Relaxed crystal structures

RhGe32Si31 (P-43m), relaxed in r2SCAN:
{"group": "P-43m", "cell": {"a": 11.089}, "sites": [["Rh", "1a", 0, 0, 0], ["Ge", "4e", 0.1239, 0.1239, 0.1239], ["Ge", "4e", 0.625, 0.625, 0.625], ["Ge", "12i", 0.125, 0.125, 0.625], ["Ge", "12i", 0.375, 0.375, 0.1252], ["Si", "1b", 0.5, 0.5, 0.5], ["Si", "3c", 0, 0.5, 0.5], ["Si", "3d", 0.5, 0, 0], ["Si", "12i", 0.2499, 0.2499, 0.5], ["Si", "12i", 0.2496, 0.2496, 0.9995]]}

AuGe32Si31 (P-43m), relaxed in r2SCAN:
{"group": "P-43m", "cell": {"a": 11.106}, "sites": [["Au", "1a", 0, 0, 0], ["Ge", "4e", 0.1288, 0.1288, 0.1288], ["Ge", "4e", 0.6251, 0.6251, 0.6251], ["Ge", "12i", 0.1247, 0.1247, 0.6253], ["Ge", "12i", 0.3757, 0.3757, 0.1252], ["Si", "1b", 0.5, 0.5, 0.5], ["Si", "3c", 0, 0.5, 0.5], ["Si", "3d", 0.5, 0, 0], ["Si", "12i", 0.2505, 0.2505, 0.0003], ["Si", "12i", 0.2498, 0.2498, 0.5001]]}

AgGe32Si31 (P-43m), relaxed in r2SCAN:
{"group": "P-43m", "cell": {"a": 11.109}, "sites": [["Ag", "1a", 0, 0, 0], ["Ge", "4e", 0.1299, 0.1299, 0.1299], ["Ge", "4e", 0.6251, 0.6251, 0.6251], ["Ge", "12i", 0.1247, 0.1247, 0.6253], ["Ge", "12i", 0.3758, 0.3758, 0.1253], ["Si", "1b", 0.5, 0.5, 0.5], ["Si", "3c", 0, 0.5, 0.5], ["Si", "3d", 0.5, 0, 0], ["Si", "12i", 0.2497, 0.2497, 0.5001], ["Si", "12i", 0.2506, 0.2506, 0.0005]]}

IrGe32Si31 (P-43m), relaxed in r2SCAN:
{"group": "P-43m", "cell": {"a": 11.091}, "sites": [["Ir", "1a", 0, 0, 0], ["Ge", "4e", 0.124, 0.124, 0.124], ["Ge", "4e", 0.625, 0.625, 0.625], ["Ge", "12i", 0.125, 0.125, 0.625], ["Ge", "12i", 0.3751, 0.3751, 0.1252], ["Si", "1b", 0.5, 0.5, 0.5], ["Si", "3c", 0, 0.5, 0.5], ["Si", "3d", 0.5, 0, 0], ["Si", "12i", 0.2499, 0.2499, 0.5], ["Si", "12i", 0.2498, 0.2498, 0.9994]]}

PdGe32Si31 (P-43m), relaxed in r2SCAN:
{"group": "P-43m", "cell": {"a": 11.095}, "sites": [["Pd", "1a", 0, 0, 0], ["Ge", "4e", 0.126, 0.126, 0.126], ["Ge", "4e", 0.625, 0.625, 0.625], ["Ge", "12i", 0.1248, 0.1248, 0.6252], ["Ge", "12i", 0.3753, 0.3753, 0.1253], ["Si", "1b", 0.5, 0.5, 0.5], ["Si", "3c", 0, 0.5, 0.5], ["Si", "3d", 0.5, 0, 0], ["Si", "12i", 0.2498, 0.2498, 0.5], ["Si", "12i", 0.2498, 0.2498, 1]]}

PtGe32Si31 (P-43m), relaxed in r2SCAN:
{"group": "P-43m", "cell": {"a": 11.095}, "sites": [["Pt", "1a", 0, 0, 0], ["Ge", "4e", 0.1255, 0.1255, 0.1255], ["Ge", "4e", 0.625, 0.625, 0.625], ["Ge", "12i", 0.1248, 0.1248, 0.6252], ["Ge", "12i", 0.3753, 0.3753, 0.1252], ["Si", "1b", 0.5, 0.5, 0.5], ["Si", "3c", 0, 0.5, 0.5], ["Si", "3d", 0.5, 0, 0], ["Si", "12i", 0.2499, 0.2499, 0.5], ["Si", "12i", 0.2499, 0.2499, 0.9998]]}

OsGe32Si31 (P-43m), relaxed in r2SCAN:
{"group": "P-43m", "cell": {"a": 11.091}, "sites": [["Os", "1a", 0, 0, 0], ["Ge", "4e", 0.124, 0.124, 0.124], ["Ge", "4e", 0.625, 0.625, 0.625], ["Ge", "12i", 0.1251, 0.1251, 0.6248], ["Ge", "12i", 0.3751, 0.3751, 0.1252], ["Si", "1b", 0.5, 0.5, 0.5], ["Si", "3c", 0, 0.5, 0.5], ["Si", "3d", 0.5, 0, 0], ["Si", "12i", 0.2499, 0.2499, 0.5], ["Si", "12i", 0.2502, 0.2502, 0.9993]]}
